Relaxed structures from a DFT study of Bi at the coincidence interface of Cu(111) with Ti-terminated TiN(111)

They can include metastable forms and reference structures, such as a clean host or a free molecule. Learned potentials proposed many of the starting structures, and made any amorphous part.

A periodic cell (BiCu83N27Ti36), relaxed in r2SCAN with the first 30 atoms held:
147
Lattice="7.5849 4.3791 0 -7.5849 4.3791 0 0 0 24.2582" pbc="T T T"
N 0.834 1.48 19.421
N -1.695 2.94 19.379
N 3.362 2.94 19.379
N -4.223 4.399 19.422
N 0.834 4.399 19.422
N 5.89 4.399 19.422
N -1.695 5.859 19.421
N 3.362 5.859 19.421
N 0.834 7.319 19.379
Ti -2.522 1.507 20.564
Ti 2.535 1.507 20.564
Ti -0.041 2.94 20.564
Ti 5.016 2.94 20.564
Ti -2.522 4.372 20.564
Ti 2.535 4.372 20.564
Ti 0.006 5.886 20.564
Ti 2.488 7.319 20.564
Ti 0.006 8.751 20.564
Cu -0.501 0.865 22.843
Cu -4.088 2.943 22.843
Cu -1.695 2.94 22.771
Cu 0.969 2.943 22.843
Cu 3.362 2.94 22.771
Cu -5.552 5.01 22.843
Cu -0.495 5.01 22.843
Cu 4.561 5.01 22.843
Cu -3.029 5.244 22.843
Cu 2.027 5.244 22.843
Cu -1.56 7.322 22.843
Cu 0.834 7.319 22.771
Cu -2.924 2.189 0.638
Cu -0.41 2.241 0.636
Cu 2.133 2.188 0.635
Cu -6.772 4.39 0.64
Cu -4.213 4.4 0.645
Cu -1.717 4.392 0.64
Cu 0.846 4.401 0.64
Cu 3.344 4.394 0.639
Cu 5.903 4.401 0.643
Cu -2.939 6.622 0.639
Cu -0.399 6.567 0.641
Cu 2.119 6.62 0.639
Cu -1.666 1.484 2.689
Cu 0.857 1.48 2.679
Cu -5.471 3.673 2.696
Cu -2.946 3.668 2.697
Cu -0.412 3.678 2.684
Cu 2.117 3.668 2.684
Cu 4.648 3.679 2.692
Cu -4.198 5.863 2.69
Cu -1.678 5.859 2.689
Cu 0.86 5.861 2.689
Cu 3.386 5.863 2.687
Cu -0.414 8.044 2.697
Cu -0.393 0.752 4.734
Cu -1.662 2.949 4.732
Cu 0.866 2.943 4.724
Cu 3.395 2.947 4.732
Cu -5.455 5.131 4.739
Cu -2.938 5.135 4.749
Cu -0.402 5.134 4.736
Cu 2.133 5.132 4.731
Cu 4.668 5.14 4.74
Cu -1.666 7.32 4.748
Cu 0.862 7.313 4.747
Cu -4.197 2.942 4.754
Cu -2.909 2.233 6.792
Cu -0.387 2.214 6.773
Cu 2.142 2.219 6.774
Cu -6.7 4.381 6.781
Cu -4.19 4.403 6.822
Cu -1.665 4.415 6.78
Cu 0.876 4.411 6.774
Cu 3.433 4.42 6.772
Cu 5.948 4.408 6.798
Cu -2.929 6.598 6.8
Cu -0.395 6.591 6.807
Cu 2.136 6.577 6.805
Cu 0.884 1.417 8.777
Cu -1.667 1.504 8.846
Cu -0.413 3.682 8.778
Cu 2.22 3.743 8.76
Cu 4.706 3.661 8.848
Cu -1.666 5.879 8.849
Cu 3.439 5.887 8.842
Cu -5.427 3.614 8.873
Cu -2.888 3.705 8.878
Cu -4.2 5.868 8.871
Cu 0.853 5.874 8.882
Cu -0.362 8.058 8.864
Cu -0.497 0.762 10.927
Cu -0.532 5.116 10.926
Cu 4.651 5.073 10.921
Cu -2.962 5.224 10.95
Cu -3.991 2.958 10.971
Bi 1.081 2.964 10.969
Cu -5.428 4.873 10.973
Cu 2.196 5.416 10.969
Cu -1.549 7.325 10.963
Cu -1.663 2.939 11.071
Cu 3.606 2.97 11.054
Cu 0.817 7.315 11.061
Ti -2.528 1.5 13.264
Ti 2.535 1.501 13.284
Ti 5.031 2.933 13.28
Ti -2.525 4.372 13.269
Ti 2.532 4.373 13.284
Ti 0.008 5.885 13.277
Ti 2.489 7.314 13.252
Ti 0.009 8.746 13.279
Ti -0.076 2.933 13.365
N -0.859 1.451 14.449
N -3.395 2.936 14.422
N -5.904 4.404 14.43
N -0.857 4.42 14.448
N 4.209 4.4 14.425
N 1.68 5.848 14.431
N -3.375 5.851 14.428
N -0.857 7.315 14.435
N 1.663 2.937 14.451
Ti -4.223 4.397 15.643
Ti 3.361 5.857 15.643
Ti 0.833 1.474 15.663
Ti -1.704 2.937 15.666
Ti 3.358 2.937 15.659
Ti 0.833 4.401 15.662
Ti 5.888 4.398 15.653
Ti -1.697 5.855 15.654
Ti 0.838 7.316 15.652
N -0.011 0.015 16.922
N -2.541 1.477 16.922
N 2.52 1.478 16.921
N -5.065 2.938 16.918
N -0.012 2.938 16.927
N 5.044 2.938 16.922
N -2.541 4.398 16.923
N 2.519 4.398 16.921
N -0.01 5.86 16.923
Ti -0.851 1.474 18.192
Ti -3.387 2.939 18.188
Ti 1.671 2.938 18.191
Ti -5.907 4.402 18.189
Ti -0.851 4.403 18.191
Ti 4.205 4.403 18.189
Ti -3.38 5.854 18.19
Ti 1.678 5.854 18.189
Ti -0.857 7.318 18.19

A periodic cell (BiCu83N27Ti36), relaxed in r2SCAN with the first 30 atoms held:
147
Lattice="7.5849 4.3791 0 -7.5849 4.3791 0 0 0 24.2582" pbc="T T T"
N 0.834 1.48 19.421
N -1.695 2.94 19.379
N 3.362 2.94 19.379
N -4.223 4.399 19.422
N 0.834 4.399 19.422
N 5.89 4.399 19.422
N -1.695 5.859 19.421
N 3.362 5.859 19.421
N 0.834 7.319 19.379
Ti -2.522 1.507 20.564
Ti 2.535 1.507 20.564
Ti -0.041 2.94 20.564
Ti 5.016 2.94 20.564
Ti -2.522 4.372 20.564
Ti 2.535 4.372 20.564
Ti 0.006 5.886 20.564
Ti 2.488 7.319 20.564
Ti 0.006 8.751 20.564
Cu -0.501 0.865 22.843
Cu -4.088 2.943 22.843
Cu -1.695 2.94 22.771
Cu 0.969 2.943 22.843
Cu 3.362 2.94 22.771
Cu -5.552 5.01 22.843
Cu -0.495 5.01 22.843
Cu 4.561 5.01 22.843
Cu -3.029 5.244 22.843
Cu 2.027 5.244 22.843
Cu -1.56 7.322 22.843
Cu 0.834 7.319 22.771
Cu -2.929 2.187 0.634
Cu -0.414 2.241 0.634
Cu 2.127 2.188 0.638
Cu -6.777 4.39 0.639
Cu -4.217 4.402 0.641
Cu -1.719 4.392 0.635
Cu 0.843 4.4 0.64
Cu 3.339 4.391 0.639
Cu 5.896 4.398 0.641
Cu -2.944 6.62 0.639
Cu -0.399 6.565 0.637
Cu 2.114 6.622 0.638
Cu -1.677 1.479 2.681
Cu 0.845 1.479 2.68
Cu -5.478 3.678 2.691
Cu -2.951 3.666 2.682
Cu -0.417 3.675 2.681
Cu 2.11 3.666 2.693
Cu 4.636 3.671 2.694
Cu -4.207 5.862 2.693
Cu -1.681 5.855 2.68
Cu 0.857 5.859 2.69
Cu 3.377 5.859 2.681
Cu -0.425 8.04 2.691
Cu -0.415 0.746 4.731
Cu -4.205 2.944 4.731
Cu -1.676 2.941 4.716
Cu 0.853 2.941 4.731
Cu -5.476 5.137 4.741
Cu -2.943 5.129 4.732
Cu -0.406 5.128 4.73
Cu 2.128 5.133 4.741
Cu 4.648 5.128 4.732
Cu -1.679 7.306 4.742
Cu 0.852 7.32 4.736
Cu 3.381 2.941 4.752
Cu -2.934 2.214 6.764
Cu -0.404 2.206 6.762
Cu 2.118 2.226 6.804
Cu -6.731 4.401 6.791
Cu -4.217 4.416 6.779
Cu -1.663 4.402 6.763
Cu 0.887 4.41 6.777
Cu 3.406 4.4 6.807
Cu 5.914 4.372 6.778
Cu -2.939 6.575 6.806
Cu -0.4 6.583 6.789
Cu 2.131 6.596 6.789
Cu -1.681 1.423 8.758
Cu 0.872 1.484 8.844
Cu -5.469 3.654 8.846
Cu -2.965 3.718 8.763
Cu -0.339 3.678 8.757
Cu -1.662 5.86 8.847
Cu 0.867 5.881 8.842
Cu 3.4 5.856 8.847
Cu -0.379 8.04 8.845
Cu 4.667 3.622 8.877
Cu 2.162 3.698 8.881
Cu -4.23 5.876 8.875
Cu -0.396 0.704 10.893
Cu -4.217 2.979 10.913
Cu -5.525 5.039 10.94
Cu -0.332 5.133 10.892
Cu 2.11 5.251 10.943
Bi -1.66 2.936 11.004
Cu 1.069 2.939 10.994
Cu 3.392 2.939 11.047
Cu 4.573 4.942 10.979
Cu -3.017 5.313 10.978
Cu -1.535 7.289 10.957
Cu 0.871 7.317 11.069
Ti -2.539 1.482 13.318
Ti 2.533 1.505 13.259
Ti -0.009 2.936 13.327
Ti 5.02 2.938 13.26
Ti -2.54 4.392 13.317
Ti 2.533 4.369 13.257
Ti 0.004 5.893 13.279
Ti 2.482 7.313 13.284
Ti 0.011 8.742 13.28
N -0.848 1.468 14.437
N -3.392 2.937 14.44
N 1.682 2.938 14.444
N -5.902 4.407 14.429
N -0.849 4.407 14.436
N 4.201 4.394 14.44
N 1.68 5.845 14.428
N -3.384 5.861 14.439
N -0.865 7.318 14.432
Ti 0.833 1.473 15.655
Ti -1.695 2.938 15.674
Ti 3.362 2.938 15.655
Ti -4.228 4.395 15.653
Ti 0.832 4.404 15.653
Ti 5.895 4.397 15.654
Ti -1.691 5.859 15.653
Ti 3.357 5.86 15.655
Ti 0.833 7.317 15.659
N -0.009 0.018 16.924
N -2.539 1.478 16.924
N 2.52 1.48 16.922
N -5.067 2.939 16.924
N -0.008 2.939 16.924
N 5.046 2.938 16.922
N -2.539 4.4 16.924
N 2.519 4.397 16.922
N -0.009 5.859 16.923
Ti -0.85 1.474 18.193
Ti -3.386 2.939 18.192
Ti 1.67 2.939 18.19
Ti -5.907 4.403 18.189
Ti -0.849 4.403 18.192
Ti 4.207 4.403 18.19
Ti -3.378 5.854 18.191
Ti 1.678 5.855 18.19
Ti -0.857 7.319 18.189

A periodic cell (BiCu83N27Ti36), relaxed in r2SCAN with the first 30 atoms held:
147
Lattice="7.5849 4.3791 0 -7.5849 4.3791 0 0 0 24.2582" pbc="T T T"
N 0.834 1.48 19.421
N -1.695 2.94 19.379
N 3.362 2.94 19.379
N -4.223 4.399 19.422
N 0.834 4.399 19.422
N 5.89 4.399 19.422
N -1.695 5.859 19.421
N 3.362 5.859 19.421
N 0.834 7.319 19.379
Ti -2.522 1.507 20.564
Ti 2.535 1.507 20.564
Ti -0.041 2.94 20.564
Ti 5.016 2.94 20.564
Ti -2.522 4.372 20.564
Ti 2.535 4.372 20.564
Ti 0.006 5.886 20.564
Ti 2.488 7.319 20.564
Ti 0.006 8.751 20.564
Cu -0.501 0.865 22.843
Cu -4.088 2.943 22.843
Cu -1.695 2.94 22.771
Cu 0.969 2.943 22.843
Cu 3.362 2.94 22.771
Cu -5.552 5.01 22.843
Cu -0.495 5.01 22.843
Cu 4.561 5.01 22.843
Cu -3.029 5.244 22.843
Cu 2.027 5.244 22.843
Cu -1.56 7.322 22.843
Cu 0.834 7.319 22.771
Cu -2.939 2.169 0.634
Cu -0.425 2.222 0.633
Cu 2.115 2.17 0.636
Cu -6.786 4.369 0.638
Cu -4.229 4.384 0.644
Cu -1.731 4.372 0.631
Cu 0.833 4.382 0.637
Cu 3.33 4.375 0.64
Cu 5.887 4.379 0.643
Cu -0.412 6.546 0.635
Cu -2.955 6.603 0.643
Cu 2.106 6.603 0.642
Cu -1.693 1.445 2.681
Cu 0.827 1.442 2.677
Cu -5.495 3.643 2.698
Cu -2.97 3.636 2.683
Cu -0.437 3.642 2.674
Cu 2.09 3.635 2.686
Cu 4.619 3.642 2.699
Cu -4.232 5.834 2.694
Cu -1.703 5.822 2.678
Cu 0.838 5.826 2.684
Cu 3.367 5.83 2.687
Cu -0.441 7.999 2.69
Cu -0.439 0.675 4.718
Cu -4.227 2.902 4.748
Cu -1.705 2.892 4.713
Cu 0.827 2.89 4.719
Cu -2.988 5.092 4.726
Cu -0.437 5.084 4.719
Cu 2.113 5.093 4.725
Cu 4.63 5.085 4.749
Cu -1.709 7.257 4.745
Cu 0.829 7.261 4.745
Cu 3.348 2.902 4.753
Cu -5.506 5.086 4.751
Cu -0.443 2.08 6.709
Cu -1.75 4.364 6.718
Cu 0.88 4.372 6.722
Cu -2.974 2.154 6.797
Cu 2.085 2.157 6.808
Cu -6.758 4.315 6.8
Cu 3.376 4.344 6.811
Cu 5.881 4.314 6.801
Cu -4.253 4.351 6.811
Cu -2.985 6.527 6.809
Cu -0.445 6.528 6.8
Cu 2.102 6.531 6.804
Cu -1.812 1.308 8.879
Cu 0.9 1.284 8.894
Bi -0.42 3.541 8.939
Cu -5.492 3.558 8.894
Cu -3.068 3.611 8.88
Cu 2.223 3.603 8.918
Cu 4.628 3.562 8.894
Cu -4.252 5.789 8.895
Cu 3.335 5.775 8.881
Cu -1.753 5.859 8.889
Cu 0.833 5.887 8.887
Cu -0.429 7.991 8.887
Cu -0.517 0.774 10.963
Cu -4.147 2.807 10.968
Cu -5.533 4.896 11.009
Cu 4.543 4.954 10.997
Cu -3.054 5.13 10.975
Cu 1.993 5.144 10.972
Cu -1.587 7.244 10.977
Cu 1.059 2.77 11.112
Cu 3.417 2.861 11.076
Cu -0.544 4.979 11.141
Cu 0.805 7.239 11.081
Cu -1.769 2.841 11.193
Ti -2.525 1.498 13.289
Ti 2.533 1.511 13.277
Ti -5.092 2.948 13.275
Ti 5.023 2.944 13.278
Ti -0.046 2.955 13.307
Ti -7.565 4.38 13.269
Ti -2.514 4.381 13.29
Ti 2.543 4.368 13.267
Ti 0.015 5.902 13.314
N -0.846 1.473 14.436
N -3.388 2.942 14.433
N 1.668 2.946 14.441
N -5.899 4.413 14.436
N 4.211 4.406 14.439
N -3.373 5.857 14.434
N 1.693 5.853 14.436
N -0.859 7.331 14.44
N -0.846 4.419 14.455
Ti 0.837 1.483 15.653
Ti -1.694 2.943 15.666
Ti 3.364 2.942 15.657
Ti -4.22 4.403 15.651
Ti 0.84 4.405 15.659
Ti 5.896 4.403 15.652
Ti -1.693 5.865 15.659
Ti 3.364 5.863 15.651
Ti 0.839 7.326 15.661
N -0.008 0.023 16.923
N -2.536 1.482 16.924
N 2.521 1.482 16.922
N -5.063 2.942 16.922
N -0.008 2.942 16.924
N 5.048 2.943 16.924
N -2.537 4.403 16.924
N 2.522 4.401 16.923
N -0.007 5.863 16.925
Ti -0.849 1.476 18.192
Ti -3.385 2.94 18.19
Ti 1.672 2.94 18.191
Ti -5.906 4.405 18.189
Ti -0.849 4.404 18.192
Ti 4.207 4.405 18.189
Ti -3.378 5.855 18.192
Ti 1.679 5.856 18.191
Ti -0.856 7.32 18.191

A periodic cell (BiCu83N27Ti36), relaxed in r2SCAN with the first 30 atoms held:
147
Lattice="7.5849 4.3791 0 -7.5849 4.3791 0 0 0 24.2582" pbc="T T T"
N 0.834 1.48 19.421
N -1.695 2.94 19.379
N 3.362 2.94 19.379
N -4.223 4.399 19.422
N 0.834 4.399 19.422
N 5.89 4.399 19.422
N -1.695 5.859 19.421
N 3.362 5.859 19.421
N 0.834 7.319 19.379
Ti -2.522 1.507 20.564
Ti 2.535 1.507 20.564
Ti -0.041 2.94 20.564
Ti 5.016 2.94 20.564
Ti -2.522 4.372 20.564
Ti 2.535 4.372 20.564
Ti 0.006 5.886 20.564
Ti 2.488 7.319 20.564
Ti 0.006 8.751 20.564
Cu -0.501 0.865 22.843
Cu -4.088 2.943 22.843
Cu -1.695 2.94 22.771
Cu 0.969 2.943 22.843
Cu 3.362 2.94 22.771
Cu -5.552 5.01 22.843
Cu -0.495 5.01 22.843
Cu 4.561 5.01 22.843
Cu -3.029 5.244 22.843
Cu 2.027 5.244 22.843
Cu -1.56 7.322 22.843
Cu 0.834 7.319 22.771
Cu -2.938 2.188 0.64
Cu -0.422 2.242 0.633
Cu 2.123 2.188 0.633
Cu -6.781 4.389 0.633
Cu -4.224 4.4 0.639
Cu -1.728 4.392 0.64
Cu 0.835 4.398 0.64
Cu 3.335 4.393 0.641
Cu 5.893 4.401 0.64
Cu -2.946 6.622 0.639
Cu -0.406 6.563 0.639
Cu 2.107 6.616 0.641
Cu -1.687 1.485 2.685
Cu 0.838 1.479 2.668
Cu -5.488 3.672 2.685
Cu -2.97 3.671 2.692
Cu -0.433 3.675 2.685
Cu 2.1 3.666 2.685
Cu 4.637 3.681 2.692
Cu 0.843 5.85 2.692
Cu -4.212 5.864 2.684
Cu -1.691 5.858 2.689
Cu 3.366 5.858 2.694
Cu -0.43 8.042 2.685
Cu -0.427 0.75 4.717
Cu 0.837 2.943 4.718
Cu -1.713 2.954 4.721
Cu 3.388 2.956 4.722
Cu -5.478 5.131 4.717
Cu -2.96 5.139 4.748
Cu -0.429 5.121 4.748
Cu -1.68 7.321 4.748
Cu 0.839 7.296 4.721
Cu -4.23 2.941 4.753
Cu 2.107 5.121 4.752
Cu 4.638 5.14 4.751
Cu -0.476 2.239 6.714
Cu 2.154 2.246 6.714
Cu -6.74 4.343 6.715
Cu -2.967 2.226 6.809
Cu -4.221 4.401 6.811
Cu -1.701 4.409 6.799
Cu 0.845 4.399 6.81
Cu 3.388 4.408 6.809
Cu 5.897 4.407 6.81
Cu -2.939 6.599 6.8
Cu -0.424 6.577 6.799
Cu 2.101 6.573 6.809
Cu -1.822 1.493 8.919
Bi 0.843 1.481 8.948
Cu -5.42 3.548 8.919
Cu 4.645 3.647 8.886
Cu -2.936 3.695 8.888
Cu -0.479 3.745 8.88
Cu 2.182 3.785 8.919
Cu -4.123 5.876 8.883
Cu -1.687 5.862 8.874
Cu 0.814 5.865 8.887
Cu 3.371 5.861 8.877
Cu -0.461 7.967 8.88
Cu -4.042 2.907 10.985
Cu 4.515 4.998 10.981
Cu -0.482 5.069 10.969
Cu -2.976 5.217 10.974
Cu 2.05 5.303 10.985
Cu -1.605 7.305 10.971
Cu -0.609 0.84 11.119
Cu 3.384 2.9 11.085
Cu -1.662 2.98 11.085
Cu 1.004 3.063 11.117
Cu -5.461 4.924 11.117
Cu 0.792 7.325 11.085
Ti -2.515 1.504 13.266
Ti 2.536 1.519 13.312
Ti -0.051 2.927 13.313
Ti 5.021 2.937 13.276
Ti -2.523 4.369 13.277
Ti 2.533 4.365 13.266
Ti 0.01 5.88 13.276
Ti 2.489 7.32 13.267
Ti 0.021 8.741 13.312
N -3.391 2.936 14.428
N -0.849 4.407 14.437
N 4.211 4.407 14.428
N -3.37 5.849 14.438
N 1.684 5.846 14.429
N -0.861 7.311 14.438
N -0.849 1.461 14.452
N 1.663 2.943 14.452
N -5.894 4.406 14.451
Ti 3.363 5.857 15.642
Ti 0.835 1.477 15.668
Ti -1.697 2.936 15.662
Ti 3.364 2.942 15.661
Ti -4.22 4.395 15.654
Ti 0.836 4.399 15.654
Ti 5.889 4.397 15.654
Ti -1.693 5.856 15.652
Ti 0.838 7.314 15.661
N -0.009 0.016 16.925
N -2.538 1.478 16.921
N 2.522 1.479 16.925
N -5.063 2.937 16.922
N -0.01 2.94 16.926
N 5.048 2.938 16.924
N -2.536 4.398 16.924
N 2.52 4.4 16.921
N -0.008 5.858 16.924
Ti -0.85 1.474 18.193
Ti -3.385 2.938 18.189
Ti 1.672 2.94 18.192
Ti -5.906 4.402 18.193
Ti -0.85 4.403 18.191
Ti 4.207 4.404 18.189
Ti -3.378 5.854 18.191
Ti 1.679 5.854 18.189
Ti -0.857 7.318 18.191

A periodic cell (BiCu84N27Ti36), relaxed in r2SCAN with the first 30 atoms held:
148
Lattice="7.5849 4.3791 0 -7.5849 4.3791 0 0 0 24.2582" pbc="T T T"
N 0.834 1.48 19.421
N -1.695 2.94 19.379
N 3.362 2.94 19.379
N -4.223 4.399 19.422
N 0.834 4.399 19.422
N 5.89 4.399 19.422
N -1.695 5.859 19.421
N 3.362 5.859 19.421
N 0.834 7.319 19.379
Ti -2.522 1.507 20.564
Ti 2.535 1.507 20.564
Ti -0.041 2.94 20.564
Ti 5.016 2.94 20.564
Ti -2.522 4.372 20.564
Ti 2.535 4.372 20.564
Ti 0.006 5.886 20.564
Ti 2.488 7.319 20.564
Ti 0.006 8.751 20.564
Cu -0.501 0.865 22.843
Cu -4.088 2.943 22.843
Cu -1.695 2.94 22.771
Cu 0.969 2.943 22.843
Cu 3.362 2.94 22.771
Cu -5.552 5.01 22.843
Cu -0.495 5.01 22.843
Cu 4.561 5.01 22.843
Cu -3.029 5.244 22.843
Cu 2.027 5.244 22.843
Cu -1.56 7.322 22.843
Cu 0.834 7.319 22.771
Cu -2.934 2.186 0.626
Cu -0.419 2.244 0.621
Cu 2.126 2.187 0.621
Cu -6.781 4.391 0.622
Cu -4.221 4.401 0.627
Cu -1.725 4.393 0.627
Cu 0.837 4.399 0.627
Cu 3.335 4.393 0.627
Cu 5.895 4.401 0.627
Cu -2.945 6.623 0.626
Cu -0.404 6.564 0.626
Cu 2.111 6.619 0.627
Cu 0.84 1.48 2.65
Cu -1.684 1.484 2.661
Cu -5.485 3.673 2.661
Cu -2.965 3.669 2.667
Cu -0.43 3.675 2.661
Cu 2.102 3.665 2.661
Cu 4.637 3.681 2.666
Cu -4.21 5.863 2.66
Cu -1.689 5.859 2.666
Cu 0.846 5.852 2.666
Cu 3.368 5.859 2.669
Cu -0.427 8.042 2.662
Cu -0.423 0.75 4.689
Cu -4.223 2.943 4.713
Cu -1.702 2.947 4.688
Cu 0.84 2.942 4.688
Cu 3.382 2.954 4.688
Cu -5.476 5.132 4.688
Cu -2.959 5.137 4.709
Cu -0.423 5.121 4.707
Cu 2.108 5.124 4.713
Cu 4.641 5.137 4.713
Cu -1.677 7.324 4.709
Cu 0.845 7.306 4.688
Cu -0.459 2.235 6.695
Cu 2.149 2.24 6.694
Cu -6.736 4.357 6.695
Cu -1.693 4.397 6.736
Cu -2.946 6.607 6.736
Cu -0.407 6.587 6.735
Cu -2.961 2.215 6.758
Cu -4.226 4.404 6.766
Cu 0.855 4.39 6.764
Cu 3.382 4.416 6.758
Cu 5.91 4.417 6.766
Cu 2.117 6.581 6.757
Cu 0.85 1.485 8.52
Cu -1.682 5.864 8.706
Cu -1.715 1.525 8.84
Cu -5.491 3.625 8.84
Cu -2.943 3.657 8.793
Cu -0.387 3.696 8.799
Cu 2.163 3.684 8.841
Cu 4.623 3.68 8.794
Cu -4.204 5.829 8.801
Cu 0.862 5.876 8.788
Cu 3.376 5.863 8.844
Cu -0.451 8.067 8.801
Cu -2.722 4.996 10.785
Cu -0.408 5.395 10.776
Cu -1.913 7.198 10.787
Bi 0.844 1.476 10.997
Cu -3.31 2.498 11.007
Cu 3.804 4.568 11.01
Cu 2.042 6.126 11.005
Cu 3.325 2.364 11.111
Cu -1.163 3.191 11.104
Cu 0.374 7.645 11.107
Cu 1.33 3.937 11.151
Cu -4.852 4.204 11.153
Cu 6.053 5.057 11.153
Ti 5.04 2.959 13.248
Ti -2.551 4.375 13.246
Ti 0.018 5.851 13.245
Ti -0.012 0.013 13.35
Ti -2.551 1.488 13.315
Ti 2.54 4.402 13.316
Ti 2.518 7.296 13.315
Ti 2.526 1.473 13.353
Ti -0.008 2.939 13.35
N -0.858 4.41 14.427
N -3.362 5.855 14.429
N -0.859 7.301 14.428
N -0.854 1.481 14.469
N -3.38 2.944 14.455
N 1.683 2.936 14.469
N -5.91 4.39 14.469
N 4.214 4.392 14.456
N 1.67 5.85 14.454
Ti -1.693 5.856 15.64
Ti 0.835 1.477 15.698
Ti -1.696 2.942 15.67
Ti 3.369 2.937 15.67
Ti -4.219 4.392 15.666
Ti 0.837 4.401 15.665
Ti 5.887 4.396 15.666
Ti 3.363 5.856 15.672
Ti 0.832 7.311 15.669
N -0.01 0.014 16.935
N -2.536 1.479 16.932
N 2.524 1.479 16.935
N -5.066 2.938 16.932
N -0.011 2.94 16.935
N 5.051 2.934 16.927
N -2.535 4.402 16.927
N 2.52 4.396 16.932
N -0.013 5.856 16.926
Ti -0.851 1.474 18.199
Ti -3.385 2.939 18.194
Ti 1.672 2.94 18.198
Ti -5.905 4.401 18.198
Ti -0.85 4.403 18.193
Ti 4.207 4.402 18.194
Ti -3.377 5.854 18.192
Ti 1.678 5.854 18.194
Ti -0.858 7.317 18.193

A periodic cell (BiCu84N27Ti36), relaxed in r2SCAN with the first 30 atoms held:
148
Lattice="7.5849 4.3791 0 -7.5849 4.3791 0 0 0 24.2582" pbc="T T T"
N 0.834 1.48 19.421
N -1.695 2.94 19.379
N 3.362 2.94 19.379
N -4.223 4.399 19.422
N 0.834 4.399 19.422
N 5.89 4.399 19.422
N -1.695 5.859 19.421
N 3.362 5.859 19.421
N 0.834 7.319 19.379
Ti -2.522 1.507 20.564
Ti 2.535 1.507 20.564
Ti -0.041 2.94 20.564
Ti 5.016 2.94 20.564
Ti -2.522 4.372 20.564
Ti 2.535 4.372 20.564
Ti 0.006 5.886 20.564
Ti 2.488 7.319 20.564
Ti 0.006 8.751 20.564
Cu -0.501 0.865 22.843
Cu -4.088 2.943 22.843
Cu -1.695 2.94 22.771
Cu 0.969 2.943 22.843
Cu 3.362 2.94 22.771
Cu -5.552 5.01 22.843
Cu -0.495 5.01 22.843
Cu 4.561 5.01 22.843
Cu -3.029 5.244 22.843
Cu 2.027 5.244 22.843
Cu -1.56 7.322 22.843
Cu 0.834 7.319 22.771
Cu -2.923 2.184 0.626
Cu -0.412 2.243 0.627
Cu 2.131 2.186 0.622
Cu -6.771 4.392 0.624
Cu -4.213 4.399 0.627
Cu -1.718 4.392 0.626
Cu 0.842 4.402 0.631
Cu 3.34 4.391 0.625
Cu 5.904 4.401 0.631
Cu -2.939 6.624 0.62
Cu -0.395 6.567 0.625
Cu 2.118 6.619 0.629
Cu -1.667 1.481 2.675
Cu 0.854 1.482 2.656
Cu -5.468 3.674 2.665
Cu -2.948 3.661 2.664
Cu -0.421 3.68 2.667
Cu 2.109 3.669 2.662
Cu 4.647 3.678 2.66
Cu -4.196 5.863 2.655
Cu -1.675 5.862 2.653
Cu 0.856 5.862 2.677
Cu 3.382 5.853 2.663
Cu -0.406 8.049 2.669
Cu -0.389 0.759 4.714
Cu -4.2 2.924 4.702
Cu -1.677 2.944 4.712
Cu 3.392 2.948 4.682
Cu 0.849 2.953 4.689
Cu -5.453 5.134 4.688
Cu -2.928 5.126 4.688
Cu -0.412 5.135 4.712
Cu 2.12 5.129 4.715
Cu 4.657 5.124 4.711
Cu -1.652 7.327 4.688
Cu 0.873 7.327 4.717
Cu -0.392 2.235 6.748
Cu 2.099 2.245 6.684
Cu -4.18 4.359 6.709
Cu 5.948 4.407 6.74
Cu -2.892 6.606 6.685
Cu -0.371 6.595 6.744
Cu -2.924 2.202 6.754
Cu -6.682 4.409 6.762
Cu -1.659 4.402 6.769
Cu 0.856 4.414 6.765
Cu 3.385 4.398 6.752
Cu 2.132 6.578 6.784
Cu -4.241 5.878 8.54
Cu 4.649 3.697 8.742
Cu -1.61 1.514 8.754
Cu 0.877 1.468 8.787
Cu -2.868 3.678 8.813
Cu 2.109 3.676 8.828
Cu -1.626 5.901 8.764
Cu 3.435 5.863 8.818
Cu -0.358 8.032 8.764
Cu -5.42 3.61 8.858
Cu -0.361 3.696 8.869
Cu 0.89 5.833 8.867
Cu -0.362 0.589 10.796
Cu 4.858 5.313 10.795
Cu -1.816 7.535 10.843
Cu -1.116 2.771 11.011
Cu 3.241 3.717 11.005
Bi -3.666 5.682 10.961
Cu 0.363 6.905 10.997
Cu 1.326 2.17 11.131
Cu 0.886 4.402 11.06
Cu -1.252 5.11 11.1
Cu 2.517 6.016 11.086
Cu -3.397 3.165 11.17
Cu -5.711 4.19 11.211
Ti 0.011 0.007 13.249
Ti -2.546 1.498 13.254
Ti -5.068 2.931 13.34
Ti 5.03 2.921 13.274
Ti -0.005 2.958 13.288
Ti -2.53 4.381 13.338
Ti 2.494 4.401 13.309
Ti 0.002 5.846 13.298
Ti 2.499 1.478 13.366
N -0.852 1.474 14.41
N 4.202 4.399 14.421
N -0.859 7.314 14.421
N -3.38 2.929 14.469
N 1.669 2.946 14.471
N -5.92 4.392 14.474
N -0.847 4.397 14.463
N -3.38 5.855 14.471
N 1.67 5.855 14.469
Ti 5.889 4.399 15.634
Ti 0.822 1.475 15.666
Ti -1.694 2.927 15.667
Ti 3.368 2.941 15.675
Ti -4.224 4.397 15.683
Ti 0.832 4.396 15.677
Ti -1.7 5.86 15.666
Ti 3.369 5.855 15.666
Ti 0.824 7.321 15.67
N -0.017 0.019 16.925
N -2.535 1.473 16.925
N 2.516 1.481 16.933
N -5.07 2.934 16.934
N -0.013 2.937 16.933
N 5.049 2.942 16.925
N -2.535 4.396 16.932
N 2.52 4.397 16.934
N -0.012 5.86 16.933
Ti -0.851 1.473 18.192
Ti -3.385 2.938 18.196
Ti 1.67 2.938 18.197
Ti -5.908 4.403 18.197
Ti -0.851 4.402 18.197
Ti 4.208 4.403 18.192
Ti -3.378 5.854 18.198
Ti 1.678 5.854 18.198
Ti -0.86 7.32 18.192
